Relaxed point defects in LaInO3 (Pnma)

Each is one defect in a periodic cell, named by the atoms that it adds and removes. Nearby atoms may have rearranged, and its site needn't be the most stable one. Unless it was free, the lattice is the bulk crystal's, which may come from another functional.

One interstitial Cl atom (ClIn16La16O48, net moment 1 μB), relaxed in r2SCAN with the lattice free:
81
Lattice="0.0148 0.0261 -11.5247 -5.8925 -8.3851 -5.7353 -0.0706 16.8089 11.4868" pbc="T T T"
La -5.709 -6.296 -14.43
O -4.796 -3.804 -13.247
La -3.269 -2.055 -11.576
O -5.64 -2.068 -10.919
O -4.149 -4.718 -10.352
O -4.155 0.466 -10.433
O -1.226 0.56 -9.877
O -2.721 -2.112 -9.271
La -5.615 -6.169 -8.722
In -2.981 0.045 -8.721
La -5.635 2.072 -8.742
O -3.225 2.11 -8.024
O -4.699 -3.681 -7.483
O -4.735 -0.498 -7.516
O -4.771 4.692 -7.487
O -1.733 -0.434 -7.116
O -1.859 4.687 -6.884
O -0.33 2.109 -6.381
La -3.209 -2.033 -6.159
In -0.04 4.204 -5.77
La -3.343 6.287 -5.849
In -5.879 -4.187 -5.714
In -5.913 0.023 -5.744
In -0.111 0.029 -5.698
La -2.733 2.237 -5.705
O -5.788 6.318 -5.171
O -5.701 -2.082 -5.129
O -4.224 0.682 -4.577
O -4.189 3.806 -4.618
O -4.235 8.863 -4.589
O -4.201 -4.891 -4.508
O -1.358 0.893 -4.034
O -1.186 3.879 -3.974
O -1.261 8.892 -4.036
O -2.783 6.328 -3.507
Cl -3.282 -2.108 -3.351
La -5.738 2.108 -2.914
In -3.031 4.258 -2.855
In -3.045 8.374 -2.863
In -2.991 0.333 -2.814
La -0.362 6.281 -2.838
In -3.038 12.301 -2.784
O -3.363 2.266 -2.12
O -3.378 10.361 -2.116
O -4.863 -0.32 -1.784
O -4.793 4.759 -1.703
O -4.781 7.814 -1.598
O -1.845 -0.473 -1.18
O -1.756 4.719 -1.16
O -1.767 7.906 -1.189
O -1.883 13.123 -1.174
O -0.249 2.102 -0.675
O -0.343 10.503 -0.688
La -3.175 6.322 -0.109
In -0.033 -0.005 -0.032
In -0.097 12.579 -0.03
La -2.658 2.111 0.149
La -2.734 10.429 0.178
O -5.197 5.932 0.974
O -4.228 3.46 1.214
O -4.307 8.92 1.207
O -1.248 3.674 1.715
O -1.313 8.907 1.688
O -1.275 12.04 1.682
O -2.655 6.282 2.26
In -3.001 12.584 2.836
In -3.034 4.202 2.857
In -3.061 8.359 2.887
La -0.323 14.715 2.932
La -0.343 6.286 2.971
O -3.259 10.489 3.497
O -4.792 7.82 4.048
O -1.777 13.134 4.52
O -1.889 7.878 4.637
O -0.416 10.504 5.128
In -0.095 8.397 5.736
La -2.783 10.419 5.834
In -0.067 12.557 5.778
O -1.19 15.138 6.598
O -1.319 12.013 7.518
La -0.398 14.627 8.78
